Relaxed structures: Fm-3m HgF2(110) on P-4m2 Ga2AsP(100) [zincblende (110)]

1 cell of HgF2(110) on 1 of Ga2AsP(100), with [1-10] along [010]; the film is strained by +0.4% and −0.1% in the plane and +0.0% along its normal. The learned potential PET-MAD placed the film on the substrate, for up to three pairs of terminations. DFT then relaxed up to 6 Å on each side of the interface, with the rest of the substrate held and the rest of the film rigid, and the same atoms of each slab alone.

The interface (6 As, 24 F, 12 Ga, 12 Hg and 6 P atoms), relaxed in r2SCAN+rVV10:
60
Lattice="3.9122 0 0 0 5.5611 0 0 0 60.48" pbc="T T F"
As 0 0.17 7.468
Ga 1.956 4.547 8.203
Ga 0.007 1.435 9.59
P 1.962 2.784 9.737
As 0.004 0.038 11.629
Ga 1.96 4.15 11.687
Ga 0 1.439 13.615
P 1.956 2.781 13.615
As 0 0 15.571
Ga 1.956 4.122 15.571
Ga 0 1.439 17.527
P 1.956 2.781 17.527
As 0 0 19.483
Ga 1.956 4.122 19.483
Ga 0 1.439 21.439
P 1.956 2.781 21.439
As 0 0 23.395
Ga 1.956 4.122 23.395
P 1.955 2.766 25.327
Ga 3.911 1.418 25.39
Ga 1.954 4.154 27.244
As 3.91 0.023 27.374
P 1.953 2.735 29.146
Ga 3.909 1.487 29.463
F 3.909 5.541 30.543
Hg 1.953 3.997 31.159
F 3.911 2.285 31.411
F 1.953 5.271 32.905
Hg 3.909 1.147 33.286
F 1.953 2.547 33.334
F 3.908 5.258 35.028
Hg 1.952 3.844 35.202
F 3.909 2.476 35.265
Hg 3.908 1.028 37.122
F 1.952 2.418 37.122
F 1.952 5.198 37.122
F 3.908 2.418 39.081
Hg 1.952 3.808 39.081
F 3.908 5.198 39.081
Hg 3.908 1.028 41.041
F 1.952 2.418 41.041
F 1.952 5.198 41.041
F 3.908 2.418 43
Hg 1.952 3.808 43
F 3.908 5.198 43
Hg 3.908 1.028 44.96
F 1.952 2.418 44.96
F 1.952 5.198 44.96
F 3.908 2.418 46.919
Hg 1.952 3.808 46.919
F 3.908 5.198 46.919
Hg 3.906 1.023 48.869
F 2.02 2.405 48.875
F 1.88 5.204 48.868
F 0.183 2.462 50.823
F 3.721 5.154 50.822
Hg 1.952 3.807 50.901
Hg 3.905 1.023 52.827
F 2.34 2.356 52.946
F 1.564 5.257 52.944

The strained slab of Fm-3m HgF2(110) alone (24 F and 12 Hg atoms), relaxed in r2SCAN+rVV10:
36
Lattice="3.9122 0 0 0 5.5611 0 0 0 35.84" pbc="T T F"
F 0.389 2.485 7.035
F 3.513 5.136 7.035
Hg 1.95 3.81 7.151
Hg 3.907 1.028 9.067
F 2.138 2.379 9.126
F 1.762 5.237 9.124
F 0.076 2.429 11.069
Hg 1.952 3.81 11.087
F 3.827 5.194 11.068
Hg 3.909 1.031 13.023
F 1.953 2.422 13.023
F 1.953 5.202 13.023
F 3.909 2.422 14.983
Hg 1.953 3.812 14.983
F 3.909 5.202 14.983
Hg 3.909 1.031 16.942
F 1.953 2.422 16.942
F 1.953 5.202 16.942
F 3.909 2.422 18.902
Hg 1.953 3.812 18.902
F 3.909 5.202 18.902
Hg 3.909 1.031 20.861
F 1.953 2.422 20.861
F 1.953 5.202 20.861
F 3.909 2.422 22.82
Hg 1.953 3.812 22.82
F 3.909 5.202 22.82
Hg 3.907 1.027 24.771
F 2.021 2.409 24.777
F 1.881 5.208 24.769
F 0.183 2.465 26.725
F 3.722 5.158 26.723
Hg 1.952 3.811 26.803
Hg 3.905 1.027 28.729
F 2.341 2.36 28.847
F 1.564 5.261 28.845

The interface (6 As, 24 F, 12 Ga, 12 Hg and 6 P atoms), relaxed in r2SCAN+rVV10:
60
Lattice="3.9122 0 0 0 5.5611 0 0 0 60.48" pbc="T T F"
P 1.956 2.947 7.463
Ga 3.911 1.808 8.004
Ga 1.962 4.116 9.531
As 0.005 5.553 9.574
Ga 0.002 1.444 11.545
P 1.958 2.796 11.531
As 0 0 13.492
Ga 1.956 4.122 13.492
Ga 0 1.439 15.448
P 1.956 2.781 15.448
As 0 0 17.404
Ga 1.956 4.122 17.404
Ga 0 1.439 19.36
P 1.956 2.781 19.36
As 0 0 21.317
Ga 1.956 4.122 21.317
Ga 0 1.439 23.273
P 1.956 2.781 23.273
Ga 1.956 4.117 25.24
As 3.912 5.56 25.229
Ga 3.911 1.479 27.172
P 1.955 2.804 27.191
As 3.911 5.505 29.08
Ga 1.955 4.127 29.274
F 1.954 2.576 30.255
Hg 3.911 1.117 31.239
F 1.955 4.834 31.357
F 3.911 2.443 32.965
Hg 1.955 3.898 33.309
F 3.911 5.307 33.354
F 1.955 2.479 35.066
Hg 3.911 1.06 35.223
F 1.955 5.253 35.277
F 3.91 2.426 37.144
Hg 1.954 3.816 37.144
F 3.91 5.207 37.144
Hg 3.91 1.036 39.103
F 1.954 2.426 39.103
F 1.954 5.207 39.103
F 3.91 2.426 41.063
Hg 1.954 3.816 41.063
F 3.91 5.207 41.063
Hg 3.91 1.036 43.022
F 1.954 2.426 43.022
F 1.954 5.207 43.022
F 3.91 2.426 44.982
Hg 1.954 3.816 44.982
F 3.91 5.207 44.982
Hg 3.91 1.036 46.941
F 1.954 2.426 46.941
F 1.954 5.207 46.941
F 3.838 2.432 48.89
Hg 1.952 3.812 48.892
F 0.066 5.194 48.897
F 1.767 2.382 50.844
F 2.141 5.25 50.846
Hg 3.91 1.035 50.924
Hg 1.95 3.812 52.85
F 3.522 2.485 52.966
F 0.386 5.145 52.968
